Relaxed structures: MnBiO4

The outermost plane of O on both faces of a (110) film of MnBiO4 was replaced by S or Se. The film has 18 atoms in its cell. They relaxed, at the in-plane lattice that an earlier step gave it.

A (110) film of MnBiO4, about 8 Å thick (on the ordered crystal's own axes), spin-polarized, relaxed in PBEsol:
18
Lattice="6.0186 -0.0003 0 -2.6413 5.4081 0 0 0 19.9038" pbc="T T F"
O 4.875 1.319 6.489
O -1.498 4.089 6.489
Mn -1.321 2.704 7.337
Bi 3.009 0 7.623
O 3.316 2.216 8.274
O 0.061 3.191 8.274
O 1.427 0.502 9.091
O 1.95 4.906 9.091
Mn 0 0 9.952
Bi 1.689 2.704 9.952
O -0.175 1.503 10.813
O 3.553 3.905 10.813
O 2.841 1.455 11.629
O 0.536 3.952 11.629
Bi -1.321 2.704 12.281
Mn 3.009 0 12.567
O 4.332 0.448 13.414
O -0.954 4.959 13.414

A (110) film of MnBiO4, about 8 Å thick (on the ordered crystal's own axes), with S for the outermost O, spin-polarized, relaxed in PBEsol:
18
Lattice="6.0186 -0.0003 0 -2.6413 5.4081 0 0 0 19.9223" pbc="T T F"
S 5.093 1.089 6.064
S -1.716 4.319 6.064
Mn -1.321 2.704 7.288
Bi 3.009 0 7.599
O 3.303 2.21 8.161
O 0.074 3.198 8.161
O 1.442 0.508 9.135
O 1.935 4.899 9.135
Mn 0 0 9.961
Bi 1.689 2.704 9.961
O -0.176 1.519 10.787
O 3.553 3.889 10.787
O 2.841 1.47 11.761
O 0.537 3.938 11.761
Bi -1.321 2.704 12.323
Mn 3.009 0 12.634
S 4.634 0.353 13.858
S -1.256 5.054 13.858

A (110) film of MnBiO4, about 8 Å thick (on the ordered crystal's own axes), with Se for the outermost O, spin-polarized, relaxed in PBEsol:
18
Lattice="6.0186 -0.0003 0 -2.6413 5.4081 0 0 0 19.9223" pbc="T T F"
Se 4.547 1.525 5.294
Se -1.17 3.882 5.294
Mn -1.321 2.704 7.369
Bi 3.009 0 7.673
O 3.435 2.038 8.436
O -0.057 3.369 8.436
O 1.309 0.571 8.975
O 2.069 4.837 8.975
Mn 0 0 9.961
Bi 1.689 2.704 9.961
O -0.061 1.426 10.947
O 3.439 3.982 10.947
O 3.053 1.427 11.486
O 0.325 3.981 11.486
Bi -1.321 2.704 12.249
Mn 3.009 0 12.554
Se 4.002 0.653 14.628
Se -0.625 4.755 14.628
